Relaxed crystal structures

K2WCl6 (C2/m), relaxed in r2SCAN+U:
{"group": "C2/m", "cell": {"a": 12.03, "b": 7.02, "c": 7.276, "beta": 126.73}, "sites": [["K", "4i", 0.2477, 0, 0.7439], ["W", "2a", 0, 0, 0], ["Cl", "4i", 0.2436, 0, 0.2987], ["Cl", "8j", 0.0314, 0.2402, 0.7986]]}

WCl4 (C2/m), relaxed in r2SCAN+U:
{"group": "C2/m", "cell": {"a": 8.69, "b": 8.33, "c": 3.685, "beta": 91.45}, "sites": [["W", "2a", 0, 0, 0], ["Cl", "4g", 0, 0.2779, 0], ["Cl", "4i", 0.1883, 0, 0.5026]]}

WCl3 (R-3), relaxed in r2SCAN+U:
{"group": "R-3", "cell": {"a": 6.239, "c": 18.347}, "sites": [["W", "6c", 0, 0, 0.3334], ["Cl", "18f", 0.3197, 0.333, 0.2566]]}

WCl3 (Pm-3m), relaxed in r2SCAN+U:
{"group": "Pm-3m", "cell": {"a": 4.917}, "sites": [["W", "1a", 0, 0, 0], ["Cl", "3d", 0.5, 0, 0]]}

K2WCl4 (P4/mmm), relaxed in r2SCAN+U:
{"group": "P4/mmm", "cell": {"a": 7.333, "c": 3.897}, "sites": [["W", "1a", 0, 0, 0], ["K", "2e", 0, 0.5, 0.5], ["Cl", "4j", 0.2375, 0.2375, 0]]}

WICl2 (Cmcm), relaxed in r2SCAN+U:
{"group": "Cmcm", "cell": {"a": 11.654, "b": 7.177, "c": 6.395}, "sites": [["W", "4a", 0, 0, 0], ["I", "4c", 0, 0.3233, 0.25], ["Cl", "8g", 0.1434, 0.8756, 0.25]]}

WCl3 (R-3c), relaxed in r2SCAN+U:
{"group": "R-3c", "cell": {"a": 6.141, "c": 16.807}, "sites": [["W", "6b", 0, 0, 0], ["Cl", "18e", 0.3352, 0, 0.25]]}

WICl2 (Ama2), relaxed in r2SCAN+U:
{"group": "Ama2", "cell": {"a": 12.057, "b": 11.586, "c": 6.513}, "sites": [["W", "8c", 0.1105, 0.3359, 0], ["Cl", "4a", 0, 0, 0.3415], ["Cl", "8c", 0.0101, 0.1764, 0.8118], ["Cl", "4b", 0.25, 0.345, 0.719], ["I", "4b", 0.25, 0.494, 0.1927], ["I", "4b", 0.25, 0.1712, 0.176]]}

WTcCl7 (C2/m), relaxed in r2SCAN+U:
{"group": "C2/m", "cell": {"a": 6.18, "b": 25.294, "c": 6.349, "beta": 108.25}, "sites": [["W", "4g", 0, 0.0712, 0], ["Tc", "4g", 0.5, 0.1464, 0], ["Cl", "4i", 0.2261, 0, 0.236], ["Cl", "8j", 0.7398, 0.0748, 0.2254], ["Cl", "8j", 0.2544, 0.1399, 0.2264], ["Cl", "8j", 0.718, 0.2068, 0.2311]]}

CsWCl5 (P4/m), relaxed in r2SCAN+U:
{"group": "P4/m", "cell": {"a": 6.831, "c": 4.96}, "sites": [["W", "1a", 0, 0, 0], ["Cs", "1d", 0.5, 0.5, 0.5], ["Cl", "1b", 0, 0, 0.5], ["Cl", "4j", 0.2984, 0.176, 0]]}

CsWCl4 (Cmcm), relaxed in r2SCAN+U:
{"group": "Cmcm", "cell": {"a": 5.017, "b": 16.105, "c": 9.611}, "sites": [["W", "4a", 0, 0, 0], ["Cs", "4c", 0, 0.7283, 0.25], ["Cl", "4b", 0, 0.5, 0], ["Cl", "4c", 0, 0.955, 0.25], ["Cl", "8f", 0, 0.1486, 0.0499]]}

WICl2 (Amm2), relaxed in HSE06:
{"group": "Amm2", "cell": {"a": 6.002, "b": 12.548, "c": 8.081}, "sites": [["W", "4c", 0.2253, 0, 0], ["I", "2a", 0, 0, 0.2973], ["I", "2b", 0.5, 0, 0.7186], ["Cl", "4d", 0, 0.1448, 0.8948], ["Cl", "4e", 0.5, 0.1294, 0.1035]]}
